Relaxed structures from a DFT study of an adatom of Au on free-standing monolayer 1T-ZrS2

They can include metastable forms and reference structures, such as a clean host or a free molecule. Learned potentials proposed many of the starting structures, and made any amorphous part.

A slab (AuS72Zr36, charge +2, net moment 1 μB), relaxed in r2SCAN+rVV10:
109
Lattice="22.0701 0 0 -11.035 19.1132 0 0 0 19" pbc="T T F"
S 9.193 1.091 7.538
S 12.878 1.091 7.539
S -3.69 10.62 7.54
S 0.001 10.615 7.518
S 3.691 10.62 7.542
S -1.849 13.807 7.505
S 1.851 13.807 7.507
S -3.7 17.006 7.539
S 0.001 17.011 7.503
S 3.701 17.006 7.54
S 1.857 1.058 7.647
S 5.504 1.084 7.598
S 16.566 1.084 7.598
S 20.213 1.058 7.646
S 0 4.233 7.617
S 3.668 4.242 7.604
S 18.402 4.242 7.603
S 7.348 4.264 7.582
S 11.035 4.273 7.571
S 14.722 4.264 7.581
S -1.843 7.427 7.553
S 1.844 7.427 7.554
S 5.521 7.438 7.572
S 16.549 7.437 7.57
S 9.2 7.458 7.595
S 12.871 7.458 7.594
S 7.373 10.635 7.604
S 14.697 10.634 7.602
S 11.035 10.657 7.645
S -5.548 13.813 7.574
S 5.549 13.813 7.577
S 9.214 13.838 7.702
S 12.856 13.838 7.701
S -7.42 17.007 7.687
S 7.421 17.007 7.688
S 11.036 16.997 7.811
Zr 0 0.133 8.942
Zr 0 12.748 8.939
Zr -1.83 15.929 8.933
Zr 1.831 15.929 8.934
Zr 7.398 0.012 8.989
Zr 11.035 0.013 8.96
Zr 14.673 0.012 8.99
Zr 9.204 3.207 9.009
Zr 12.866 3.207 9.009
Zr -3.688 6.401 9.008
Zr 0 6.4 8.993
Zr 3.688 6.401 9.01
Zr 7.364 6.387 9.022
Zr 11.035 6.383 9.031
Zr 14.707 6.387 9.021
Zr -5.515 9.567 9.005
Zr -1.837 9.571 8.969
Zr 1.838 9.571 8.971
Zr 5.516 9.567 9.008
Zr -3.669 12.744 8.967
Zr 3.67 12.744 8.97
Zr -5.49 15.921 9.008
Zr 5.491 15.921 9.01
Zr 3.777 0.036 9.083
Zr 18.293 0.036 9.083
Zr -1.861 3.25 9.087
Zr 1.861 3.25 9.087
Zr 5.539 3.223 9.053
Zr 16.531 3.223 9.053
Zr 9.192 9.554 9.063
Zr 12.879 9.554 9.062
Zr -7.341 12.731 9.066
Zr 7.342 12.731 9.069
Zr 11.035 12.709 9.143
Zr -9.161 15.885 9.188
Zr 9.163 15.885 9.188
S 11.035 2.116 10.43
S -3.662 8.513 10.438
S 0 8.519 10.422
S 3.662 8.513 10.44
S -1.825 11.695 10.401
S 1.825 11.695 10.403
S -3.642 14.869 10.415
S 0 14.872 10.38
S 3.642 14.869 10.417
S -1.82 18.043 10.406
S 1.82 18.044 10.407
S 0 2.137 10.504
S 7.378 2.123 10.451
S 14.693 2.124 10.451
S 3.701 2.157 10.504
S 18.37 2.158 10.504
S 5.516 5.336 10.471
S 9.195 5.313 10.461
S 12.876 5.313 10.461
S 16.554 5.336 10.47
S -1.835 5.352 10.477
S 1.835 5.351 10.478
S 7.337 8.499 10.473
S 11.036 8.49 10.49
S 14.734 8.499 10.471
S -5.473 11.679 10.456
S 5.474 11.68 10.459
S 9.169 11.665 10.531
S 12.903 11.665 10.529
S -7.272 14.837 10.531
S 7.274 14.839 10.533
S -5.442 18.05 10.469
S 5.443 18.051 10.471
S 11.036 14.838 10.615
S -8.879 18.003 10.74
S 8.883 18.005 10.739
Au 11.037 18.088 11.497

A slab (AuS72Zr36, charge +2, net moment 1 μB), relaxed in r2SCAN+rVV10:
109
Lattice="22.0701 0 0 -11.035 19.1132 0 0 0 19" pbc="T T F"
S 1.84 7.413 7.536
S 5.537 7.421 7.542
S -3.689 10.612 7.541
S -0.007 10.613 7.507
S 3.691 10.61 7.506
S 7.377 10.606 7.54
S -1.847 13.809 7.519
S 1.84 13.813 7.504
S 5.536 13.814 7.531
S -3.685 17 7.549
S 0 17.003 7.537
S 1.839 1.08 7.627
S 5.506 1.062 7.594
S 9.196 1.069 7.569
S 12.885 1.074 7.593
S 3.69 4.233 7.588
S 7.363 4.239 7.581
S 11.049 4.245 7.593
S 14.736 4.236 7.634
S -1.853 7.41 7.567
S 9.21 7.424 7.575
S 12.885 7.423 7.594
S 16.549 7.419 7.597
S 11.046 10.617 7.58
S 14.709 10.615 7.57
S -5.529 13.805 7.55
S 9.216 13.801 7.583
S 12.871 13.815 7.593
S -7.373 17 7.602
S 3.691 17.014 7.561
S 11.022 16.983 7.624
S 16.577 1.069 7.675
S -0.019 4.192 7.665
S 18.4 4.225 7.679
S 7.396 17.036 7.66
S 20.236 1.062 7.779
Zr 1.838 9.568 8.936
Zr -0.001 12.744 8.941
Zr 3.669 12.738 8.933
Zr -10.931 19.053 8.929
Zr 5.555 3.189 9.046
Zr 9.207 3.188 9.023
Zr 0.002 6.402 8.998
Zr 3.703 6.404 8.989
Zr 7.373 6.372 9.015
Zr 11.039 6.369 9.033
Zr 9.204 9.543 9.014
Zr 12.879 9.546 9.023
Zr -5.514 9.559 9.006
Zr -1.839 9.568 8.967
Zr 5.522 9.554 8.965
Zr -7.342 12.723 9.005
Zr -3.671 12.741 8.971
Zr 7.341 12.705 8.984
Zr 11.052 12.708 9.044
Zr -5.499 15.918 8.985
Zr -1.834 15.923 8.97
Zr 1.83 15.923 8.962
Zr 5.492 15.911 8.992
Zr -3.654 19.111 9.004
Zr 0.001 19.11 9.002
Zr 3.653 19.109 9.049
Zr 18.328 -0.001 9.146
Zr 12.864 3.188 9.055
Zr 16.517 3.207 9.128
Zr 1.915 3.254 9.059
Zr -3.687 6.396 9.054
Zr 14.707 6.38 9.056
Zr 9.175 15.829 9.053
Zr -9.157 15.883 9.07
Zr -7.298 19.103 9.07
Zr -1.869 3.243 9.151
S 0.013 8.523 10.413
S 3.674 8.517 10.409
S 7.344 8.503 10.436
S -5.501 11.69 10.438
S -1.825 11.688 10.403
S 1.84 11.682 10.381
S 5.497 11.676 10.406
S 9.18 11.671 10.447
S 3.662 14.842 10.408
S -3.665 14.86 10.42
S 0.002 14.853 10.401
S -1.837 18.033 10.436
S 1.816 18.02 10.448
S 3.706 2.129 10.489
S 7.37 2.112 10.467
S 11.025 2.107 10.468
S 14.684 2.109 10.516
S 5.519 5.328 10.45
S 9.193 5.309 10.464
S 12.867 5.313 10.487
S 16.55 5.342 10.518
S -1.829 5.391 10.512
S 1.865 5.371 10.458
S -3.663 8.532 10.453
S 11.034 8.498 10.464
S 14.722 8.512 10.47
S 12.891 11.676 10.466
S 7.317 14.815 10.452
S 11.043 14.84 10.486
S -7.328 14.856 10.468
S -9.192 18.049 10.487
S -5.494 18.032 10.468
S 5.454 18.002 10.507
S 18.366 2.138 10.585
S 0.103 2.416 10.708
S 8.997 17.818 10.702
Au 21.182 0.514 11.496

A slab (AuS72Zr36, charge +2, net moment 1 μB), relaxed in r2SCAN+rVV10:
109
Lattice="22.0701 0 0 -11.035 19.1132 0 0 0 19" pbc="T T F"
S 20.127 1.146 7.603
S 12.841 1.08 7.684
S 16.518 1.082 7.661
S 10.99 4.262 7.745
S 14.675 4.268 7.69
S 18.355 4.268 7.673
S -1.836 7.423 7.681
S 1.869 7.406 7.733
S 16.524 7.442 7.685
S 12.839 7.455 7.739
S -3.689 10.623 7.68
S 0.016 10.609 7.67
S 3.699 10.604 7.712
S 14.688 10.63 7.742
S -1.843 13.815 7.686
S 1.852 13.796 7.668
S 5.545 13.79 7.705
S -0.019 16.998 7.689
S 3.676 16.99 7.662
S 7.389 16.979 7.722
S 9.158 1.074 7.772
S 0.032 4.2 7.781
S 3.686 4.209 7.845
S 7.316 4.234 7.823
S 5.514 7.416 7.783
S 9.17 7.443 7.778
S 7.367 10.626 7.763
S 11.024 10.659 7.797
S -5.538 13.835 7.766
S 9.234 13.83 7.807
S -3.714 17.006 7.784
S 12.882 13.854 7.887
S 11.15 16.986 7.917
S 1.933 0.979 7.993
S 5.424 1.006 7.99
S -7.406 17.072 8.024
Zr 21.841 0.101 8.928
Zr 14.658 0.004 9.091
Zr 18.272 0.003 9.123
Zr 12.848 3.197 9.143
Zr 16.49 3.205 9.129
Zr 20.116 3.29 9.131
Zr 0.004 6.392 9.137
Zr 14.688 6.384 9.148
Zr 18.355 6.423 9.12
Zr -5.524 9.565 9.134
Zr -1.833 9.565 9.095
Zr 1.843 9.561 9.136
Zr -3.661 12.736 9.129
Zr 0.005 12.742 9.101
Zr 3.677 12.741 9.132
Zr 1.835 15.923 9.098
Zr 5.503 15.919 9.103
Zr -0.021 19.111 9.147
Zr 9.2 3.189 9.23
Zr 3.689 6.382 9.246
Zr 7.353 6.376 9.244
Zr 11.022 6.379 9.199
Zr 5.52 9.564 9.191
Zr 9.19 9.558 9.219
Zr 12.866 9.555 9.209
Zr -7.334 12.71 9.223
Zr 7.358 12.748 9.196
Zr -1.825 15.926 9.154
Zr 7.358 0.001 9.261
Zr 1.867 3.214 9.268
Zr 5.549 3.176 9.32
Zr 11.028 12.729 9.294
Zr -5.475 15.909 9.262
Zr 9.184 15.934 9.257
Zr -9.137 15.845 9.439
Zr -7.347 19.069 9.652
S 11.058 2.111 10.615
S 14.697 2.116 10.564
S 18.342 2.141 10.554
S -1.877 5.342 10.574
S 12.879 5.305 10.603
S 16.542 5.319 10.566
S -3.668 8.504 10.563
S -0.012 8.506 10.568
S 3.659 8.526 10.63
S 11.034 8.494 10.649
S 14.731 8.49 10.602
S -5.466 11.649 10.609
S -1.817 11.67 10.554
S 1.834 11.687 10.565
S 5.499 11.701 10.612
S -3.614 14.821 10.629
S 0.026 14.85 10.561
S 3.673 14.876 10.555
S 7.314 14.894 10.626
S -1.777 18.02 10.631
S 1.852 18.039 10.558
S 5.483 18.059 10.558
S 9.158 18.152 10.561
S 7.4 2.124 10.718
S -0.142 2.222 10.688
S 1.802 5.349 10.661
S 5.516 5.346 10.707
S 9.206 5.317 10.662
S 7.344 8.516 10.659
S 9.166 11.683 10.678
S 12.894 11.656 10.677
S -7.248 14.757 10.748
S 3.679 2.229 10.837
S 10.978 14.865 10.751
S -5.348 17.976 10.807
S -8.671 17.613 11.327
Au 1.036 0.33 11.397

A slab (AuS72Zr36, charge +2, net moment 1 μB), relaxed in r2SCAN+rVV10:
109
Lattice="22.0701 0 0 -11.035 19.1132 0 0 0 19" pbc="T T F"
S 9.198 1.056 7.641
S 7.352 4.243 7.638
S 11.044 4.243 7.639
S 5.512 7.431 7.637
S 9.198 7.434 7.63
S 12.884 7.431 7.639
S -0.005 10.615 7.65
S 3.675 10.623 7.639
S 7.358 10.628 7.638
S 11.038 10.628 7.64
S 14.72 10.623 7.641
S -1.838 13.805 7.644
S 1.841 13.813 7.65
S 1.796 1.037 7.741
S 16.598 1.037 7.741
S 5.501 1.057 7.668
S 12.894 1.057 7.669
S -0.043 4.222 7.741
S 3.679 4.247 7.654
S 14.715 4.249 7.655
S 18.437 4.223 7.741
S -1.838 7.414 7.693
S 1.826 7.421 7.667
S 16.568 7.422 7.669
S -3.671 10.615 7.651
S -5.517 13.813 7.651
S 5.523 13.824 7.669
S 9.198 13.806 7.656
S 12.872 13.823 7.67
S -7.372 17 7.693
S -3.684 16.987 7.651
S 0.008 16.987 7.651
S 3.697 17 7.694
S 7.359 17.042 7.743
S 11.036 17.042 7.742
S 20.233 1.063 7.871
Zr 3.706 0 9.141
Zr 14.689 0 9.143
Zr 1.905 3.223 9.075
Zr 5.549 3.184 9.109
Zr 9.199 3.189 9.07
Zr 12.849 3.184 9.111
Zr 16.494 3.221 9.074
Zr -3.688 6.395 9.142
Zr 0.014 6.395 9.141
Zr 3.692 6.399 9.108
Zr 7.363 6.375 9.075
Zr 11.032 6.375 9.075
Zr 14.704 6.397 9.111
Zr -5.514 9.568 9.084
Zr -1.838 9.564 9.101
Zr 1.838 9.569 9.081
Zr 5.522 9.557 9.068
Zr 9.198 9.552 9.075
Zr 12.874 9.555 9.071
Zr -7.344 12.739 9.084
Zr -3.673 12.745 9.086
Zr -0.002 12.745 9.085
Zr 3.67 12.74 9.082
Zr 7.342 12.721 9.11
Zr 11.053 12.719 9.113
Zr -9.18 15.906 9.142
Zr -5.511 15.925 9.102
Zr -1.838 15.924 9.086
Zr 1.835 15.926 9.101
Zr 5.505 15.908 9.144
Zr 9.199 15.856 9.077
Zr -3.668 19.106 9.083
Zr -0.006 19.107 9.083
Zr -1.836 3.238 9.239
Zr -10.988 19.088 9.241
Zr 7.315 19.088 9.239
S 7.372 2.122 10.529
S 11.023 2.122 10.53
S 5.531 5.318 10.527
S 9.197 5.31 10.513
S 12.863 5.317 10.529
S 3.685 8.509 10.527
S 7.358 8.496 10.512
S 11.036 8.496 10.514
S 14.71 8.509 10.53
S -5.514 11.683 10.528
S -1.837 11.688 10.532
S 1.839 11.682 10.527
S 5.51 11.67 10.528
S 9.197 11.667 10.529
S 12.885 11.671 10.531
S -3.671 14.863 10.533
S -0.004 14.863 10.532
S -1.838 18.05 10.528
S 3.702 2.143 10.551
S 14.694 2.143 10.551
S -1.837 5.346 10.627
S 1.868 5.32 10.55
S 16.528 5.319 10.551
S -3.683 8.515 10.554
S 0.008 8.515 10.552
S 7.363 14.839 10.552
S 11.032 14.84 10.553
S -7.341 14.852 10.554
S 3.666 14.851 10.553
S -9.162 18.035 10.627
S -5.496 18.048 10.553
S 1.821 18.048 10.554
S 5.488 18.035 10.628
S 0.158 2.216 10.726
S 18.235 2.216 10.726
S 9.197 17.873 10.726
Au 20.231 1.065 11.37

A slab (AuS72Zr36, charge +1), relaxed in r2SCAN+rVV10:
109
Lattice="22.0701 0 0 -11.035 19.1132 0 0 0 19" pbc="T T F"
S 9.196 1.051 7.642
S 7.348 4.24 7.636
S 11.044 4.241 7.635
S 5.508 7.428 7.636
S 9.197 7.433 7.625
S 12.886 7.43 7.638
S 3.67 10.622 7.642
S 7.356 10.628 7.635
S 11.038 10.629 7.638
S 14.724 10.624 7.649
S 16.598 1.036 7.749
S 5.499 1.053 7.675
S 12.893 1.053 7.671
S 3.675 4.244 7.66
S 14.718 4.246 7.659
S -1.838 7.415 7.706
S 1.822 7.42 7.675
S 16.57 7.422 7.677
S -3.671 10.616 7.665
S -0.008 10.615 7.662
S -5.515 13.811 7.665
S -1.84 13.803 7.659
S 1.837 13.81 7.658
S 5.52 13.824 7.671
S 9.199 13.807 7.658
S 12.874 13.823 7.677
S -7.371 16.998 7.706
S -3.685 16.983 7.662
S 0.005 16.984 7.658
S 3.695 16.998 7.699
S 7.357 17.041 7.748
S 1.796 1.034 7.752
S -0.045 4.222 7.752
S 18.438 4.223 7.752
S 11.038 17.041 7.752
S 20.232 1.062 7.885
Zr 14.688 -0.001 9.147
Zr 1.899 3.218 9.085
Zr 5.546 3.182 9.112
Zr 9.198 3.189 9.065
Zr 12.851 3.183 9.108
Zr 16.498 3.216 9.085
Zr 3.69 6.395 9.111
Zr 7.362 6.373 9.068
Zr 11.031 6.374 9.069
Zr 14.704 6.393 9.112
Zr -5.515 9.566 9.097
Zr -1.839 9.562 9.113
Zr 1.838 9.566 9.089
Zr 5.521 9.555 9.065
Zr 9.197 9.551 9.069
Zr 12.873 9.554 9.069
Zr -7.346 12.738 9.095
Zr -3.674 12.744 9.102
Zr -0.003 12.743 9.099
Zr 3.669 12.738 9.086
Zr 7.341 12.721 9.107
Zr 11.051 12.719 9.114
Zr -5.511 15.924 9.115
Zr -1.839 15.923 9.099
Zr 1.834 15.924 9.105
Zr 5.504 15.907 9.149
Zr 9.197 15.859 9.082
Zr -3.67 19.107 9.089
Zr -0.007 19.107 9.088
Zr 3.705 -0.002 9.153
Zr -3.691 6.392 9.153
Zr 0.013 6.394 9.154
Zr -9.182 15.904 9.151
Zr -1.836 3.235 9.255
Zr -10.989 19.087 9.257
Zr 7.316 19.087 9.25
S 7.374 2.124 10.529
S 11.02 2.124 10.527
S 5.533 5.317 10.527
S 9.196 5.31 10.506
S 12.86 5.316 10.526
S 3.688 8.508 10.529
S 7.358 8.494 10.506
S 11.034 8.493 10.508
S 14.704 8.506 10.533
S -5.517 11.68 10.541
S -1.837 11.686 10.546
S 1.842 11.68 10.534
S 5.511 11.667 10.526
S 9.195 11.663 10.526
S 12.881 11.665 10.533
S -3.671 14.864 10.547
S -0.002 14.864 10.542
S -1.838 18.052 10.535
S 3.705 2.143 10.557
S 14.688 2.142 10.554
S -1.839 5.347 10.638
S 1.87 5.321 10.557
S 16.523 5.321 10.557
S -3.685 8.514 10.565
S 0.01 8.515 10.562
S -7.343 14.85 10.565
S 3.665 14.849 10.557
S 7.361 14.834 10.553
S 11.03 14.834 10.557
S -9.162 18.032 10.638
S -5.495 18.049 10.563
S 1.819 18.047 10.557
S 5.484 18.031 10.633
S 0.159 2.216 10.732
S 18.232 2.215 10.73
S 9.195 17.867 10.729
Au 20.229 1.061 11.375

A slab (AuS72Zr36, charge +1), relaxed in r2SCAN+rVV10:
109
Lattice="22.0701 0 0 -11.035 19.1132 0 0 0 19" pbc="T T F"
S 11.018 16.845 7.62
S -3.677 10.603 7.73
S -0.006 10.615 7.725
S 3.681 10.611 7.719
S 7.366 10.593 7.728
S 11.037 10.577 7.737
S 14.712 10.584 7.727
S -5.517 13.805 7.702
S -1.84 13.825 7.707
S 1.84 13.829 7.708
S 5.526 13.815 7.718
S 9.198 13.76 7.711
S 12.873 13.761 7.701
S -3.679 17.025 7.743
S 5.478 1.088 7.843
S 9.184 1.074 7.806
S 12.889 1.073 7.823
S 7.329 4.224 7.843
S 11.037 4.226 7.825
S -1.833 7.405 7.815
S 1.826 7.408 7.802
S 5.524 7.409 7.784
S 9.195 7.394 7.788
S 12.88 7.392 7.791
S 16.555 7.403 7.806
S -7.362 17.022 7.756
S 0.002 17.019 7.752
S 3.687 17.034 7.768
S 7.383 17.041 7.808
S 16.581 1.087 7.873
S 1.79 1.17 7.94
S 3.634 4.236 7.926
S 14.739 4.227 7.857
S 20.258 1.186 8.011
S 18.489 4.2 8.012
S -0.039 4.171 8.053
Zr 11.069 18.858 8.928
Zr -7.33 12.693 9.132
Zr -3.67 12.745 9.139
Zr 3.667 12.748 9.131
Zr -0.002 12.75 9.138
Zr -5.5 15.924 9.14
Zr 7.354 0.001 9.233
Zr 11.032 0 9.232
Zr 11.036 6.357 9.248
Zr -5.503 9.545 9.191
Zr 9.199 9.53 9.194
Zr 12.878 9.53 9.191
Zr -1.845 9.575 9.194
Zr 1.836 9.581 9.169
Zr 5.513 9.551 9.175
Zr 7.328 12.687 9.16
Zr 11.05 12.679 9.178
Zr -9.134 15.82 9.158
Zr 9.159 15.777 9.161
Zr -1.835 15.93 9.173
Zr 1.834 15.932 9.175
Zr 5.497 15.927 9.169
Zr 14.706 0.006 9.282
Zr 18.365 0.017 9.293
Zr 5.533 3.189 9.332
Zr 9.198 3.182 9.266
Zr 12.871 3.18 9.285
Zr 16.546 3.22 9.336
Zr -3.682 6.377 9.281
Zr -0.005 6.425 9.29
Zr 3.695 6.412 9.263
Zr 7.363 6.368 9.257
Zr 14.709 6.375 9.27
Zr -7.355 19.104 9.286
Zr 1.879 3.286 9.475
Zr -1.802 3.228 9.675
S 7.351 8.517 10.646
S 3.681 8.56 10.647
S -5.512 11.701 10.598
S -1.836 11.715 10.598
S 1.839 11.711 10.59
S 5.504 11.69 10.601
S 9.191 11.671 10.609
S 12.892 11.674 10.608
S -7.346 14.837 10.595
S 7.351 14.824 10.607
S 11.045 14.821 10.586
S -3.684 14.86 10.592
S -0.002 14.862 10.602
S 3.679 14.855 10.602
S -9.271 17.975 10.58
S 7.367 2.097 10.719
S 11.026 2.105 10.701
S 14.693 2.11 10.738
S 5.527 5.339 10.719
S 9.197 5.311 10.697
S 12.867 5.315 10.704
S 16.537 5.344 10.745
S 11.037 8.504 10.651
S 14.717 8.521 10.657
S -3.681 8.562 10.664
S 0.008 8.573 10.664
S 9.189 17.882 10.713
S -5.525 18.005 10.66
S -1.848 18.029 10.651
S 1.826 18.024 10.667
S 5.511 18.005 10.69
S 3.703 2.074 10.784
S -1.864 5.497 10.831
S 1.88 5.463 10.78
S 18.305 2.08 10.857
Au 21.263 0.753 11.38
S 0.114 2.816 11.368

A slab (AuS72Zr36, charge +1), relaxed in r2SCAN+rVV10:
109
Lattice="22.0701 0 0 -11.035 19.1132 0 0 0 19" pbc="T T F"
S 11.019 16.845 7.616
S -3.675 10.602 7.727
S -0.007 10.613 7.726
S 3.679 10.607 7.718
S 7.363 10.59 7.72
S 11.035 10.574 7.725
S 14.713 10.584 7.718
S -5.514 13.806 7.703
S -1.84 13.824 7.713
S 1.836 13.827 7.709
S 5.524 13.812 7.713
S 9.197 13.76 7.702
S 12.874 13.762 7.693
S 9.181 1.069 7.816
S 12.885 1.068 7.825
S 11.033 4.219 7.824
S -1.83 7.4 7.814
S 1.828 7.403 7.807
S 5.521 7.403 7.787
S 9.191 7.389 7.783
S 12.879 7.387 7.78
S 16.557 7.399 7.798
S -7.359 17.025 7.762
S -3.679 17.025 7.755
S -0.002 17.017 7.76
S 3.682 17.031 7.768
S 7.38 17.04 7.803
S 5.477 1.086 7.859
S 16.579 1.084 7.871
S 1.793 1.168 7.948
S 3.638 4.232 7.935
S 7.325 4.216 7.853
S 14.738 4.22 7.851
S 20.257 1.186 8.013
S 18.49 4.194 8.01
S -0.038 4.166 8.057
Zr 11.066 18.858 8.928
Zr -3.67 12.742 9.141
Zr -0.003 12.747 9.142
Zr 3.666 12.745 9.128
Zr 14.741 12.689 9.126
Zr -5.5 15.92 9.146
Zr 11.035 6.354 9.239
Zr -5.502 9.539 9.182
Zr 5.512 9.548 9.172
Zr 9.199 9.528 9.185
Zr 12.878 9.527 9.177
Zr -1.845 9.571 9.194
Zr 1.834 9.578 9.171
Zr 7.328 12.684 9.153
Zr 11.051 12.678 9.164
Zr -9.134 15.818 9.156
Zr 9.16 15.776 9.153
Zr -1.836 15.927 9.184
Zr 1.833 15.93 9.179
Zr 5.495 15.923 9.164
Zr -3.683 19.111 9.248
Zr -0.005 19.111 9.24
Zr 14.702 0.004 9.281
Zr 18.359 0.013 9.291
Zr 9.198 3.18 9.273
Zr 12.872 3.178 9.283
Zr 16.547 3.218 9.333
Zr -3.678 6.371 9.275
Zr -0.004 6.419 9.294
Zr 3.694 6.411 9.271
Zr 7.363 6.365 9.259
Zr 14.71 6.372 9.258
Zr -7.357 19.1 9.301
Zr 5.533 3.186 9.351
Zr 1.883 3.284 9.476
Zr -1.801 3.218 9.678
S 7.352 8.518 10.642
S 11.038 8.504 10.639
S 14.715 8.518 10.645
S 3.682 8.561 10.649
S -5.515 11.695 10.593
S -1.838 11.71 10.6
S 1.841 11.708 10.591
S 5.506 11.689 10.596
S 9.192 11.669 10.599
S 12.89 11.67 10.597
S -7.349 14.832 10.594
S 7.352 14.822 10.599
S 11.043 14.816 10.579
S -3.686 14.854 10.599
S 0 14.857 10.608
S 3.68 14.851 10.601
S -9.277 17.968 10.583
S 7.369 2.095 10.733
S 11.028 2.104 10.706
S 14.692 2.107 10.736
S 5.528 5.341 10.728
S 9.2 5.312 10.697
S 12.868 5.316 10.697
S 16.535 5.343 10.737
S -3.684 8.558 10.659
S 0.007 8.571 10.665
S 9.187 17.881 10.709
S -5.527 17.999 10.673
S -1.847 18.025 10.663
S 1.828 18.02 10.671
S 5.51 18.001 10.688
S 3.698 2.072 10.797
S -1.866 5.493 10.83
S 1.878 5.46 10.786
S 18.303 2.075 10.857
Au 21.263 0.748 11.384
S 0.112 2.812 11.371

A slab (AuS72Zr36, net moment 1 μB), relaxed in r2SCAN+rVV10:
109
Lattice="22.0701 0 0 -11.035 19.1132 0 0 0 19" pbc="T T F"
S 5.499 1.052 7.705
S 9.197 1.055 7.686
S 12.894 1.052 7.71
S 3.669 4.242 7.7
S 7.353 4.241 7.679
S 11.042 4.241 7.681
S 14.722 4.242 7.703
S -1.838 7.415 7.735
S 1.823 7.422 7.705
S 5.511 7.432 7.679
S 9.197 7.434 7.667
S 12.883 7.432 7.681
S 16.57 7.421 7.706
S -3.674 10.615 7.692
S -0.002 10.616 7.694
S 3.673 10.624 7.688
S 7.355 10.628 7.684
S 11.038 10.628 7.683
S 14.719 10.622 7.685
S -5.519 13.809 7.693
S -1.838 13.804 7.686
S 1.843 13.811 7.699
S 5.52 13.824 7.713
S 9.196 13.815 7.709
S 12.872 13.824 7.709
S -7.373 16.998 7.737
S -3.683 16.989 7.693
S 0.008 16.988 7.697
S 3.695 16.998 7.744
S 1.799 1.038 7.785
S 16.593 1.037 7.787
S -0.039 4.225 7.782
S 18.433 4.224 7.782
S 7.357 17.034 7.79
S 11.035 17.036 7.788
S 20.23 1.06 7.902
Zr 7.363 0.002 9.131
Zr 11.032 0.002 9.135
Zr 1.879 3.209 9.145
Zr 5.533 3.188 9.145
Zr 9.196 3.19 9.114
Zr 12.86 3.187 9.15
Zr 16.516 3.207 9.143
Zr 3.688 6.383 9.145
Zr 7.359 6.372 9.111
Zr 11.034 6.372 9.112
Zr 14.706 6.382 9.148
Zr -5.521 9.56 9.131
Zr -1.839 9.561 9.138
Zr 1.844 9.561 9.133
Zr 5.522 9.554 9.116
Zr 9.196 9.554 9.114
Zr 12.871 9.553 9.115
Zr -7.354 12.737 9.132
Zr -3.676 12.743 9.128
Zr 0 12.742 9.13
Zr 3.677 12.738 9.138
Zr -5.513 15.925 9.138
Zr -1.839 15.927 9.129
Zr 1.835 15.925 9.148
Zr 3.703 0.001 9.19
Zr 14.693 0.001 9.193
Zr -3.689 6.39 9.187
Zr 0.013 6.392 9.188
Zr 7.349 12.728 9.155
Zr 11.043 12.727 9.153
Zr -9.183 15.908 9.191
Zr 5.507 15.909 9.196
Zr 9.196 15.88 9.152
Zr -1.836 3.238 9.279
Zr -10.987 19.087 9.281
Zr 7.315 19.086 9.286
S 3.709 2.135 10.599
S 7.37 2.124 10.572
S 11.021 2.124 10.575
S 14.686 2.137 10.602
S 1.864 5.33 10.599
S 5.53 5.316 10.575
S 9.196 5.311 10.553
S 12.862 5.317 10.578
S 16.529 5.328 10.599
S -3.682 8.517 10.595
S 0.003 8.517 10.596
S 3.685 8.506 10.573
S 7.359 8.493 10.554
S 11.034 8.493 10.555
S 14.708 8.507 10.573
S -5.514 11.681 10.574
S -1.84 11.687 10.574
S 1.836 11.68 10.578
S 5.51 11.667 10.578
S 9.197 11.664 10.581
S 12.883 11.668 10.575
S 7.353 14.835 10.608
S 11.042 14.835 10.604
S -7.337 14.851 10.597
S -3.673 14.862 10.574
S -0.008 14.862 10.578
S 3.661 14.851 10.604
S -5.496 18.043 10.596
S -1.84 18.049 10.576
S 1.817 18.045 10.602
S -1.838 5.346 10.679
S -9.164 18.034 10.682
S 5.486 18.034 10.687
S 0.177 2.229 10.789
S 18.219 2.225 10.788
S 9.193 17.849 10.794
Au 20.234 1.064 11.333
